Relaxed surfaces of NaBa2La5Zn16Al8 (P4/mmm)

Miller indices refer to the conventional cell with roughly a = 4.3 Å, c = 38.2 Å. A slab's termination, or an adsorbate's site, needn't be the most stable one. Unless it was free, the lattice is the bulk crystal's, which may come from another functional.

A (001) slab (8 Al, 2 Ba, 5 La, 1 Na and 16 Zn atoms), relaxed in r2SCAN+rVV10 with the first 25 atoms held:
32
Lattice="4.2598 0 0 0 4.2598 0 0 0 51.2247" pbc="T T F"
Zn 2.13 0 13.534
Zn 0 2.13 13.534
Zn 0 0 14.878
La 2.13 2.13 16.151
Zn 0 0 17.359
Al 2.13 0 18.848
Al 0 2.13 18.848
Zn 2.13 2.13 20.326
La 0 0 21.575
Zn 2.13 2.13 22.796
Al 2.13 0 24.288
Al 0 2.13 24.288
Zn 0 0 25.779
La 2.13 2.13 27.013
Zn 0 0 28.247
Al 2.13 0 29.738
Al 0 2.13 29.738
Zn 2.13 2.13 31.231
La 0 0 32.451
Zn 2.13 2.13 33.7
Al 2.13 0 35.178
Al 0 2.13 35.178
Zn 0 0 36.668
La 2.13 2.13 37.875
Zn 0 0 39.149
Na 2.13 2.13 7.71
Ba 0 0 10.673
Zn 2.13 2.13 12.198
Zn 2.13 0 40.495
Zn 0 2.13 40.495
Zn 2.13 2.13 41.863
Ba 0 0 43.293

A (101) slab (24 Al, 6 Ba, 15 La, 3 Na and 48 Zn atoms), relaxed in r2SCAN+rVV10 with the first 45 atoms held:
96
Lattice="4.2598 0 0 0 38.463 0 0 0 29.8314" pbc="T T F"
Ba 0 2.313 12.134
Al 0 21.468 12.125
Zn 2.13 22.951 12.29
Zn 2.13 5.128 12.447
Zn 0 6.463 12.596
Zn 2.13 25.406 12.564
Al 0 26.874 12.728
Zn 0 8.929 12.871
Al 2.13 10.409 13.036
La 2.13 29.555 13.026
La 0 13.119 13.338
Zn 0 32.156 13.316
Zn 2.13 33.486 13.464
Al 2.13 15.816 13.638
Zn 0 17.297 13.803
Na 2.13 37.755 13.94
Zn 0 19.75 14.077
Al 2.13 21.232 14.242
Zn 2.13 3.561 14.416
La 0 23.928 14.542
Zn 0 4.892 14.564
Al 2.13 26.638 14.844
La 2.13 7.493 14.854
Zn 0 28.119 15.009
Al 0 10.173 15.153
Zn 2.13 11.642 15.316
Zn 0 30.585 15.284
Zn 2.13 31.92 15.433
Zn 2.13 14.096 15.59
Ba 0 34.735 15.747
Al 0 15.58 15.755
La 2.13 18.288 16.057
Ba 0 1.841 16.367
Al 0 20.996 16.359
Zn 2.13 22.479 16.524
Zn 2.13 4.656 16.681
Zn 0 5.991 16.83
Zn 2.13 24.934 16.797
Al 0 26.403 16.961
Zn 0 8.457 17.104
Al 2.13 9.938 17.269
La 2.13 29.083 17.26
Zn 0 31.684 17.55
La 0 12.647 17.571
Zn 2.13 33.015 17.698
Ba 0 3.385 7.61
Zn 2.13 5.725 8.408
Zn 0 7.067 8.367
Zn 0 9.577 8.639
Al 2.13 11.021 8.834
La 0 13.607 9.12
Al 2.13 16.22 9.436
Na 2.13 0.089 9.502
Zn 0 17.734 9.547
Zn 0 20.266 9.826
Al 2.13 21.771 10.044
Zn 2.13 3.932 10.139
La 0 24.393 10.322
Zn 0 5.331 10.371
La 2.13 8.044 10.558
Al 2.13 27.028 10.62
Zn 0 28.493 10.746
Al 0 10.704 10.953
Zn 0 30.99 10.996
Zn 2.13 12.14 11.115
Ba 0 34.897 11.216
Zn 2.13 32.284 11.291
Zn 2.13 14.573 11.375
Al 0 16.04 11.515
La 2.13 18.771 11.742
Al 2.13 15.367 17.868
Zn 0 16.836 18.014
Zn 0 19.27 18.289
Al 2.13 20.729 18.472
Na 2.13 37.448 18.475
Zn 2.13 3.203 18.81
Zn 0 4.45 18.773
La 0 23.424 18.836
La 2.13 7.094 19.079
Al 2.13 26.155 19.065
Zn 0 27.626 19.227
Al 0 9.656 19.345
Zn 2.13 11.15 19.545
Zn 0 30.046 19.525
Zn 2.13 31.341 19.623
Zn 2.13 13.666 19.818
Al 0 15.179 19.94
Ba 0 33.969 20.195
La 2.13 17.805 20.264
Al 0 20.435 20.547
Zn 2.13 21.936 20.769
Zn 2.13 24.465 21.038
Al 0 25.942 21.147
La 2.13 28.425 21.515
Zn 0 30.856 21.876
Zn 2.13 31.949 22.126

A (117) slab (32 Al, 8 Ba, 20 La, 4 Na and 64 Zn atoms), relaxed in r2SCAN+rVV10 with the first 57 atoms held:
128
Lattice="6.0242 0 0 3.0121 43.6557 0 0 0 25.7871" pbc="T T F"
Zn 3.012 35.53 11.1
Zn 3.012 29.554 11.244
Zn 3.012 4.655 11.27
Zn 3.012 10.881 11.264
Zn 3.012 17.11 11.26
Zn 3.012 23.339 11.256
La 6.024 24.407 11.845
Al 4.518 27.522 11.843
Al 7.53 27.522 11.843
La 6.024 30.612 11.827
Zn 4.518 33.631 11.773
Zn 7.53 33.631 11.773
Ba 6.024 36.838 11.822
Zn 1.506 2.751 11.94
Zn 4.518 2.751 11.94
La 6.024 5.77 11.885
Al 1.506 8.859 11.869
Al 4.518 8.859 11.869
La 6.024 11.974 11.867
Al 1.506 15.077 11.859
Al 4.518 15.077 11.859
La 6.024 18.191 11.856
Al 1.506 21.304 11.854
Al 4.518 21.304 11.854
Ba 3.012 43.199 11.891
Zn 3.012 25.501 12.448
Zn 3.012 31.727 12.442
Zn 3.012 6.828 12.468
Zn 3.012 13.043 12.457
Zn 3.012 19.271 12.452
Zn 3.012 0.852 12.612
Na 3.012 39.291 13.175
Zn 6.024 34.075 13.738
Zn 6.024 3.2 13.908
Zn 6.024 9.426 13.902
Zn 6.024 15.656 13.898
Zn 6.024 21.884 13.893
Zn 6.024 28.099 13.882
Zn 4.518 32.176 14.41
Zn 7.53 32.176 14.41
La 3.012 4.315 14.523
Al 1.506 7.405 14.507
Al 4.518 7.405 14.507
La 3.012 10.52 14.505
Al 1.506 13.623 14.496
Al 4.518 13.623 14.496
La 3.012 16.736 14.494
Al 1.506 19.85 14.491
Al 4.518 19.85 14.491
La 3.012 22.953 14.483
Al 4.518 26.068 14.481
Al 7.53 26.068 14.481
La 3.012 29.157 14.465
Ba 3.012 35.383 14.459
Ba 6.024 41.745 14.528
Zn 1.506 1.297 14.577
Zn 4.518 1.297 14.577
Na 3.012 42.215 7.963
Zn 6.024 36.507 8.581
Zn 6.024 30.766 8.737
Ba 3.012 38.053 8.745
Zn 6.024 6.085 8.833
Zn 6.024 12.245 8.814
Zn 6.024 18.413 8.811
Zn 6.024 24.603 8.81
Ba 3.012 1.24 9.125
La 3.012 31.896 9.14
Zn 4.313 34.824 9.125
Zn 7.736 34.824 9.125
Zn 1.694 4.329 9.174
Zn 4.331 4.329 9.174
La 3.012 7.335 9.227
Al 1.626 10.314 9.206
Al 4.398 10.314 9.206
La 3.012 13.399 9.237
Al 1.639 16.478 9.21
Al 4.385 16.478 9.21
La 3.012 19.589 9.229
Al 1.641 22.673 9.21
Al 4.383 22.673 9.21
La 3.012 25.791 9.214
Al 4.393 28.853 9.219
Al 7.655 28.853 9.219
Zn 6.024 8.401 9.742
Zn 6.024 14.555 9.712
Zn 6.024 20.743 9.71
Zn 6.024 26.932 9.711
Zn 6.024 33.091 9.682
Zn 6.024 2.579 9.901
Na 6.024 40.777 10.167
Zn 6.024 5.385 14.982
Zn 6.024 11.593 14.969
Zn 6.024 17.823 14.964
Zn 6.024 24.05 14.968
Zn 6.024 30.265 14.981
Zn 3.012 42.883 15.106
Na 6.024 37.884 15.858
Zn 3.012 32.393 16.428
Zn 3.012 7.988 16.634
Zn 3.012 14.18 16.638
Zn 3.012 20.378 16.636
Zn 3.012 26.554 16.607
Zn 3.012 1.83 16.669
Zn 1.273 0.089 17.086
Zn 4.751 0.089 17.086
Al 1.362 6.065 17.071
Al 4.662 6.065 17.071
La 6.024 9.142 17.116
Al 1.355 12.245 17.075
Al 4.67 12.245 17.075
La 6.024 15.348 17.102
Al 1.358 18.446 17.071
Al 4.667 18.446 17.071
La 6.024 21.542 17.096
Al 4.654 24.629 17.074
Al 7.395 24.629 17.074
La 6.024 27.628 17.107
Zn 4.716 30.639 17.094
Zn 7.332 30.639 17.094
La 6.024 3.032 17.18
Ba 6.024 33.715 17.218
Zn 3.012 10.331 17.518
Zn 3.012 16.526 17.514
Zn 3.012 22.707 17.509
Zn 3.012 28.896 17.501
Zn 3.012 4.167 17.588
Ba 3.012 40.533 17.558
Zn 6.024 42.131 17.752

A (115) slab (32 Al, 8 Ba, 20 La, 4 Na and 64 Zn atoms), relaxed in r2SCAN+rVV10 with the first 55 atoms held:
128
Lattice="6.0242 0 0 3.0121 41.0862 0 0 0 29.2491" pbc="T T F"
Na 3.012 33.357 12.277
Zn 3.012 17.29 12.422
La 3.012 1.052 12.499
Al 4.518 21.515 12.467
Al 7.53 21.515 12.467
Zn 3.012 25.761 12.522
Zn 6.024 2.176 12.942
La 6.024 18.426 12.869
Zn 4.518 39.151 12.941
Zn 7.53 39.151 12.941
Zn 3.012 11.114 13.226
Al 1.506 15.35 13.276
Al 4.518 15.35 13.276
Zn 3.012 19.588 13.327
Ba 6.024 35.964 13.304
Zn 6.024 28.257 13.505
La 6.024 12.262 13.678
Zn 3.012 37.354 13.851
Zn 3.012 4.937 14.029
Al 1.506 9.175 14.081
Al 4.518 9.175 14.081
Zn 3.012 13.41 14.131
Ba 3.012 29.647 14.052
Zn 6.024 22.349 14.415
Zn 4.518 26.459 14.415
Zn 7.53 26.459 14.415
La 6.024 6.099 14.487
Zn 6.024 39.849 14.835
Al 1.506 3.01 14.889
Al 4.518 3.01 14.889
Zn 3.012 7.234 14.935
La 3.012 23.472 14.857
Na 6.024 32.253 15.079
Zn 6.024 16.186 15.224
Al 1.506 20.411 15.27
Al 4.518 20.411 15.27
Zn 6.024 24.657 15.324
La 3.012 41.034 15.301
Zn 3.012 1.072 15.744
La 3.012 17.322 15.672
Zn 4.518 38.047 15.743
Zn 7.53 38.047 15.743
Zn 6.024 10.01 16.028
Al 1.506 14.246 16.078
Al 4.518 14.246 16.078
Zn 6.024 18.484 16.129
Ba 3.012 34.86 16.106
Zn 3.012 27.153 16.307
La 3.012 11.158 16.481
Zn 6.024 36.25 16.654
Zn 6.024 3.833 16.832
Al 1.506 8.071 16.883
Al 4.518 8.071 16.883
Zn 6.024 12.306 16.933
Ba 6.024 28.542 16.855
Zn 6.027 29.996 8.109
Ba 3.014 31.584 8.09
Zn 4.287 28.457 8.945
Zn 7.764 28.456 8.946
Zn 6.025 24.315 8.983
La 3.013 25.501 9.224
Na 6.031 34.629 9.418
Zn 6.025 26.751 9.513
Zn 6.026 18.236 9.834
Al 4.378 22.519 9.757
Al 7.671 22.518 9.758
La 3.013 19.465 10.08
Zn 6.024 20.661 10.435
Ba 3.012 37.653 10.366
Al 1.638 16.367 10.478
Al 4.388 16.369 10.479
Zn 6.025 12.079 10.636
Zn 3.014 29.574 10.809
La 3.013 13.308 10.898
Zn 6.024 38.859 11.048
Zn 6.025 14.511 11.224
Ba 6.025 30.845 11.249
Al 1.635 10.204 11.285
Al 4.389 10.205 11.285
Zn 6.024 5.919 11.441
Zn 4.536 27.556 11.509
Zn 7.513 27.556 11.508
La 3.012 7.141 11.699
Zn 3.013 23.462 11.732
Zn 6.024 8.344 12.02
Zn 3.011 40.918 12.041
Al 1.616 4.038 12.095
Al 4.408 4.038 12.095
La 6.025 24.606 12.077
La 3.012 4.994 17.226
Zn 4.645 25.419 17.244
Zn 7.404 25.42 17.243
Zn 3.012 21.201 17.322
Zn 6.024 6.12 17.609
Al 1.512 1.927 17.722
Al 4.513 1.926 17.722
La 6.024 22.33 17.662
Zn 3.012 38.714 17.657
Zn 3.01 23.656 17.884
Na 3.011 31.271 17.878
Zn 3.012 15.063 18.138
Al 4.638 19.356 18.082
Al 7.411 19.357 18.082
La 6.024 39.914 18.056
Zn 3.014 41.03 18.425
La 6.024 16.265 18.462
Zn 4.557 36.985 18.61
Zn 7.491 36.985 18.609
Zn 3.012 17.481 18.72
Zn 3.012 8.909 18.927
Al 1.377 13.209 18.878
Al 4.648 13.208 18.879
Ba 6.023 33.771 19.226
La 6.024 10.112 19.261
Zn 3.01 35.044 19.384
Zn 3.012 11.335 19.523
Al 1.362 7.038 19.603
Al 4.662 7.037 19.603
Zn 3.013 2.779 19.734
La 6.025 3.98 20.059
Zn 3.012 5.201 20.276
Al 1.365 0.911 20.406
Al 4.66 0.911 20.405
Zn 6.024 37.813 20.61
La 3.013 39.078 20.989
Zn 4.321 36.125 21.209
Zn 7.726 36.125 21.21
Zn 6.025 40.214 21.174

A (116) slab (32 Al, 8 Ba, 20 La, 4 Na and 64 Zn atoms), relaxed in r2SCAN+rVV10 with the first 50 atoms held:
128
Lattice="6.0242 0 0 0 42.2833 0 0 0 27.6412" pbc="T T F"
Zn 3.012 9.727 11.932
Al 1.506 20.155 11.864
Al 4.518 20.155 11.864
La 0 17.046 12.06
Zn 3.012 24.388 12.2
Zn 3.012 3.509 12.324
Al 1.506 13.95 12.262
Al 4.518 13.95 12.262
La 0 10.842 12.459
Na 3.012 31.984 12.459
Zn 3.012 18.175 12.594
Al 1.506 7.735 12.656
Al 4.518 7.735 12.656
Zn 3.012 39.579 12.718
La 0 4.639 12.858
Zn 3.012 11.958 12.986
Al 1.506 1.53 13.054
Al 4.518 1.53 13.054
Zn 0 26.813 13.346
La 0 40.731 13.263
Zn 3.012 5.742 13.38
Zn 1.506 37.721 13.506
Zn 4.518 37.721 13.506
Ba 0 34.517 13.657
Zn 3.012 41.823 13.779
Zn 0 20.858 13.862
Ba 3.012 28.164 13.985
Zn 1.506 24.959 14.136
Zn 4.518 24.959 14.136
Zn 0 14.655 14.262
Zn 3.012 35.867 14.295
La 3.012 21.95 14.379
Al 1.506 18.867 14.587
Al 4.518 18.867 14.587
Zn 0 8.439 14.655
La 3.012 15.758 14.783
Zn 0 23.101 14.923
Zn 0 2.222 15.047
Al 1.506 12.662 14.985
Al 4.518 12.662 14.985
La 3.012 9.555 15.182
Na 0 30.696 15.182
Zn 0 16.888 15.317
Al 1.506 6.447 15.379
Al 4.518 6.447 15.379
Zn 0 38.292 15.441
La 3.012 3.351 15.581
Zn 0 10.67 15.71
Al 1.506 0.242 15.777
Al 4.518 0.242 15.777
Zn 0 28.885 8.073
Ba 3.012 30.463 8.121
Zn 0 23.174 8.576
Zn 1.739 27.306 8.815
Zn 4.286 27.306 8.815
La 3.012 24.344 8.895
Zn 0 17.048 9.042
Al 1.65 21.33 9.227
Al 4.375 21.33 9.227
Zn 0 25.568 9.274
Zn 0 10.88 9.408
La 3.012 18.258 9.367
Al 1.657 15.167 9.603
Al 4.368 15.167 9.603
Na 0 33.235 9.644
La 3.012 12.075 9.75
Zn 0 4.712 9.798
Zn 0 19.438 9.777
Al 1.636 8.969 9.926
Al 4.388 8.969 9.926
La 3.012 5.893 10.145
Zn 0 13.262 10.162
Zn 0 40.829 10.199
Al 1.626 2.804 10.309
Al 4.399 2.804 10.309
Zn 0 7.076 10.547
La 3.012 42.108 10.521
Zn 3.012 28.307 10.738
Zn 1.686 39.086 10.661
Zn 4.338 39.086 10.661
Ba 3.012 35.981 10.805
Zn 0 0.923 10.959
Zn 3.012 22.145 11.262
Zn 1.488 26.249 11.314
Zn 4.536 26.249 11.314
Ba 0 29.544 11.264
Zn 0 37.373 11.481
Zn 3.012 15.945 11.664
La 0 23.263 11.674
Zn 0 4.452 15.977
La 3.012 39.418 15.967
Zn 3.012 25.307 16.16
Zn 1.524 36.431 16.328
Zn 4.5 36.431 16.328
Ba 3.012 33.136 16.377
Zn 0 40.535 16.38
Zn 3.012 19.474 16.682
Ba 0 26.699 16.837
Zn 0 34.373 16.904
Zn 1.326 23.594 16.98
Zn 4.698 23.594 16.98
Zn 3.012 13.321 17.094
La 0 20.572 17.12
Al 1.387 17.593 17.332
Al 4.638 17.593 17.332
Zn 3.012 21.851 17.443
Zn 3.012 7.135 17.48
La 0 14.504 17.496
Al 1.376 11.428 17.716
Al 4.649 11.428 17.716
Zn 3.012 15.685 17.844
Zn 3.012 0.959 17.864
La 0 8.322 17.891
Al 1.355 5.23 18.038
Al 4.669 5.23 18.038
Na 3.012 29.445 17.998
Zn 3.012 9.517 18.233
La 0 2.139 18.274
Zn 3.012 37.112 18.367
Al 1.363 41.35 18.414
Al 4.662 41.35 18.414
Zn 3.012 3.349 18.599
La 0 38.337 18.746
Zn 1.274 35.375 18.826
Zn 4.751 35.375 18.826
Zn 3.012 39.507 19.065
Ba 0 32.217 19.52
Zn 3.012 33.795 19.568

A (100) slab (24 Al, 6 Ba, 15 La, 3 Na and 48 Zn atoms), relaxed in r2SCAN+rVV10 with the first 32 atoms held:
96
Lattice="4.2598 0 0 0 38.2264 0 0 0 26.4494" pbc="T T F"
Ba 0 2.802 12.16
Zn 2.13 5.634 12.16
Zn 0 6.978 12.16
Zn 0 9.459 12.16
Al 2.13 10.948 12.16
La 0 13.675 12.16
Al 2.13 16.388 12.16
Zn 0 17.879 12.16
Zn 0 20.347 12.16
Al 2.13 21.838 12.16
La 0 24.551 12.16
Al 2.13 27.278 12.16
Zn 0 28.768 12.16
Zn 0 31.249 12.16
Zn 2.13 32.592 12.16
Ba 0 35.425 12.16
Na 2.13 0 14.29
Zn 2.13 4.295 14.29
Zn 0 5.634 14.29
La 2.13 8.251 14.29
Al 0 10.948 14.29
Zn 2.13 12.426 14.29
Zn 2.13 14.896 14.29
Al 0 16.388 14.29
La 2.13 19.113 14.29
Al 0 21.838 14.29
Zn 2.13 23.331 14.29
Zn 2.13 25.8 14.29
Al 0 27.278 14.29
La 2.13 29.975 14.29
Zn 0 32.592 14.29
Zn 2.13 33.931 14.29
Ba 0 3.24 7.616
Ba 0 34.987 7.616
Zn 0 7.073 7.885
Zn 0 9.608 7.88
Al 2.13 11.075 7.918
La 0 13.696 7.914
Al 2.13 16.321 7.937
Zn 0 17.84 7.884
Zn 0 20.386 7.884
Al 2.13 21.906 7.937
La 0 24.531 7.914
Al 2.13 27.152 7.918
Zn 0 28.619 7.88
Zn 0 31.153 7.885
Zn 2.13 5.74 8.048
Zn 2.13 32.486 8.048
Na 2.13 0 9.684
Zn 2.13 4.211 10.012
La 2.13 8.306 9.957
Zn 2.13 14.899 10.048
Al 0 16.374 10.026
La 2.13 19.113 9.951
Al 0 21.853 10.026
Zn 2.13 23.328 10.048
La 2.13 29.921 9.957
Zn 2.13 34.015 10.012
Zn 0 5.606 10.073
Al 0 11.002 10.051
Zn 2.13 12.451 10.056
Zn 2.13 25.776 10.056
Al 0 27.225 10.051
Zn 0 32.621 10.073
Zn 2.13 5.718 16.4
Zn 0 7.028 16.415
Zn 0 9.469 16.404
Al 2.13 10.946 16.414
Al 2.13 16.412 16.422
Zn 0 17.887 16.4
Zn 0 20.34 16.4
Al 2.13 21.814 16.422
Al 2.13 27.28 16.414
Zn 0 28.757 16.404
Zn 0 31.198 16.415
Zn 2.13 32.508 16.4
La 0 13.687 16.49
La 0 24.539 16.49
Ba 0 2.889 16.581
Ba 0 35.337 16.581
Al 0 10.906 18.509
Al 0 16.471 18.513
La 2.13 19.113 18.53
Al 0 21.756 18.513
Al 0 27.32 18.509
Zn 0 5.807 18.572
La 2.13 8.366 18.561
Zn 2.13 12.403 18.56
Zn 2.13 14.95 18.568
Zn 2.13 23.276 18.568
Zn 2.13 25.824 18.56
La 2.13 29.861 18.561
Zn 0 32.419 18.572
Zn 2.13 4.631 18.758
Zn 2.13 33.595 18.758
Na 2.13 0 18.981

A (201) slab (40 Al, 10 Ba, 25 La, 5 Na and 80 Zn atoms), relaxed in r2SCAN+rVV10 with the first 66 atoms held:
160
Lattice="4.2598 0 0 0 76.5713 0 0 0 28.1647" pbc="T T F"
Ba 0 73.537 11.841
Na 2.13 38.049 11.997
Ba 0 2.56 12.153
Zn 2.13 42.337 12.236
Zn 2.13 5.389 12.311
Zn 0 43.674 12.311
Zn 0 6.73 12.385
Zn 0 9.207 12.524
La 2.13 46.287 12.456
Al 2.13 10.694 12.606
Al 0 48.98 12.606
Zn 2.13 50.456 12.689
La 0 13.417 12.758
Zn 2.13 52.921 12.826
Al 2.13 16.126 12.909
Al 0 54.411 12.909
Zn 0 17.614 12.992
Zn 0 20.079 13.129
La 2.13 57.132 13.061
Al 2.13 21.567 13.212
Al 0 59.853 13.212
Zn 2.13 61.343 13.295
La 0 24.276 13.363
Zn 2.13 63.809 13.433
Al 2.13 26.999 13.515
Al 0 65.284 13.515
Zn 0 28.486 13.598
Zn 0 30.963 13.736
La 2.13 67.978 13.665
Zn 2.13 32.305 13.81
Zn 0 70.59 13.81
Zn 2.13 71.927 13.885
Ba 0 35.133 13.968
Na 2.13 76.216 14.124
Ba 0 40.728 14.28
Zn 2.13 3.933 14.363
Zn 0 5.27 14.437
Zn 2.13 43.556 14.437
Zn 0 44.897 14.512
La 2.13 7.883 14.583
Al 0 10.576 14.733
Zn 0 47.374 14.65
Al 2.13 48.862 14.733
Zn 2.13 12.052 14.815
La 0 51.584 14.885
Zn 2.13 14.517 14.953
Al 0 16.007 15.036
Al 2.13 54.293 15.036
Zn 0 55.782 15.119
La 2.13 18.728 15.187
Al 0 21.449 15.339
Zn 0 58.246 15.256
Al 2.13 59.735 15.339
Zn 2.13 22.939 15.422
La 0 62.443 15.49
Zn 2.13 25.405 15.559
Al 0 26.88 15.641
Al 2.13 65.166 15.641
Zn 0 66.653 15.724
La 2.13 29.574 15.791
Zn 0 32.186 15.937
Zn 0 69.131 15.862
Zn 2.13 70.472 15.937
Zn 2.13 33.523 16.012
Ba 0 73.3 16.095
Na 2.13 37.812 16.25
Ba 0 3.41 7.556
Zn 0 7.101 8.116
Zn 2.13 5.777 8.224
Zn 0 9.622 8.26
Al 2.13 11.074 8.376
La 0 13.674 8.518
Al 2.13 16.296 8.691
Zn 0 17.815 8.72
Zn 0 20.356 8.863
Al 2.13 21.87 9.002
La 0 24.494 9.122
Al 2.13 27.111 9.273
Zn 0 28.582 9.318
Zn 0 31.116 9.463
Ba 0 35.007 9.461
Na 2.13 0.262 9.619
Zn 2.13 32.446 9.692
Ba 0 41.335 9.859
Zn 2.13 4.085 10.064
Zn 0 5.484 10.225
Zn 0 45.212 10.233
La 2.13 8.197 10.261
Zn 2.13 43.878 10.287
Zn 0 47.719 10.383
Al 0 10.874 10.51
Al 2.13 49.182 10.499
Zn 2.13 12.316 10.592
Zn 2.13 14.759 10.718
La 0 51.832 10.652
Al 0 16.231 10.777
Al 2.13 54.473 10.82
La 2.13 18.97 10.856
Zn 0 55.986 10.865
Zn 0 58.515 11.006
Al 0 21.702 11.082
Al 2.13 60.022 11.131
Zn 2.13 23.173 11.187
Zn 2.13 25.617 11.329
La 0 62.665 11.257
Al 0 27.065 11.405
Al 2.13 65.315 11.396
Zn 0 66.775 11.437
La 2.13 29.765 11.459
Zn 0 69.28 11.624
Zn 0 32.452 11.734
Zn 2.13 33.846 11.751
Zn 2.13 70.66 11.805
Zn 2.13 5.23 16.542
Zn 0 43.492 16.533
Zn 0 6.544 16.643
Zn 2.13 42.24 16.628
Ba 0 2.418 16.676
La 2.13 46.116 16.705
Zn 0 8.984 16.761
Al 0 48.684 16.828
Al 2.13 10.462 16.85
Zn 2.13 50.182 16.943
La 0 13.194 17.079
Zn 2.13 52.721 17.083
Al 0 54.229 17.124
Al 2.13 15.914 17.165
Zn 0 17.386 17.227
La 2.13 56.897 17.282
Zn 0 19.834 17.363
Al 0 59.567 17.421
Al 2.13 21.302 17.464
Zn 2.13 61.07 17.549
La 0 24.012 17.68
Zn 2.13 63.611 17.694
Al 0 65.114 17.741
Al 2.13 26.751 17.757
Zn 0 28.229 17.836
La 2.13 67.712 17.87
Zn 0 30.662 18.003
Zn 2.13 31.96 18.026
Zn 0 70.375 17.982
Zn 2.13 71.693 18.215
Ba 0 34.619 18.45
Zn 0 5.291 18.779
Zn 2.13 4.17 18.885
La 2.13 7.792 18.87
Al 0 10.315 18.939
Zn 2.13 11.797 19.075
Zn 2.13 14.338 19.228
Na 2.13 74.685 19.219
Al 0 15.857 19.258
La 2.13 18.491 19.421
Al 0 21.125 19.554
Zn 2.13 22.634 19.69
Zn 2.13 25.174 19.82
Al 0 26.655 19.847
La 2.13 29.157 20.076
Zn 0 31.61 20.303
Zn 2.13 32.713 20.49

A (102) slab (24 Al, 6 Ba, 15 La, 3 Na and 48 Zn atoms), relaxed in r2SCAN+rVV10 with the first 62 atoms held:
96
Lattice="4.2598 0 0 0 39.1642 0 0 0 32.966" pbc="T T F"
Zn 2.13 14.076 12.61
La 0 23.963 12.631
Zn 2.13 4.573 12.674
Al 0 15.532 12.934
Zn 0 5.884 12.966
Al 2.13 26.625 13.224
Zn 0 8.306 13.506
La 2.13 18.192 13.527
Zn 0 28.079 13.548
Na 2.13 37.774 13.527
Al 2.13 9.76 13.83
Al 0 20.852 14.12
Zn 0 30.5 14.088
La 0 12.421 14.423
Zn 2.13 22.309 14.445
Zn 2.13 31.812 14.38
Zn 2.13 2.803 14.462
Zn 0 4.109 14.753
Al 2.13 15.069 15.013
Zn 2.13 24.719 14.982
Ba 0 34.576 14.997
La 2.13 6.663 15.322
Zn 0 16.524 15.338
Al 0 26.161 15.303
Al 0 9.296 15.909
Zn 0 18.933 15.874
La 2.13 28.794 15.89
Ba 0 0.881 16.216
Zn 2.13 10.739 16.23
Al 2.13 20.389 16.199
Zn 0 31.348 16.459
Zn 2.13 3.646 16.832
Zn 2.13 13.149 16.767
La 0 23.037 16.789
Zn 2.13 32.655 16.751
Zn 0 4.957 17.124
Al 0 14.606 17.092
Al 2.13 25.698 17.382
Zn 0 7.379 17.664
La 2.13 17.266 17.685
Zn 0 27.152 17.706
Na 2.13 36.848 17.685
Al 2.13 8.833 17.988
Zn 0 29.574 18.246
Al 0 19.925 18.278
Zn 2.13 30.885 18.538
Zn 2.13 1.876 18.619
La 0 11.494 18.581
Zn 2.13 21.382 18.602
Zn 0 3.183 18.911
Zn 2.13 23.792 19.14
Al 2.13 14.142 19.171
Ba 0 33.65 19.154
La 2.13 5.737 19.48
Zn 0 15.598 19.495
Al 0 25.235 19.461
Zn 0 18.007 20.032
La 2.13 27.868 20.048
Al 0 8.37 20.067
Zn 2.13 9.812 20.388
Al 2.13 19.462 20.357
Zn 0 30.422 20.617
Ba 0 3.293 7.72
Zn 2.13 5.598 8.723
Zn 0 6.939 8.836
Na 2.13 38.994 9.196
Zn 0 9.411 9.363
Al 2.13 10.827 9.713
Zn 2.13 3.639 10.265
La 0 13.37 10.284
Zn 0 4.996 10.634
Al 2.13 15.943 10.891
La 2.13 7.688 11.107
Zn 0 17.428 11.179
Zn 0 19.892 11.726
Al 0 10.28 11.788
Ba 0 1.797 12.055
Zn 2.13 11.685 12.105
Al 2.13 21.371 12.09
Zn 2.13 12.271 20.943
La 0 22.077 21.006
Zn 2.13 31.761 20.982
Al 0 13.749 21.227
Al 2.13 24.755 21.524
La 2.13 16.333 21.817
Zn 0 26.197 21.849
Al 0 18.926 22.396
Zn 0 28.564 22.412
Zn 2.13 29.824 22.655
Zn 2.13 20.388 22.777
Zn 2.13 22.874 23.313
Ba 0 32.329 23.528
Al 0 24.319 23.58
La 2.13 26.735 24.218
Zn 0 29.098 24.845
Zn 2.13 30.16 25.215
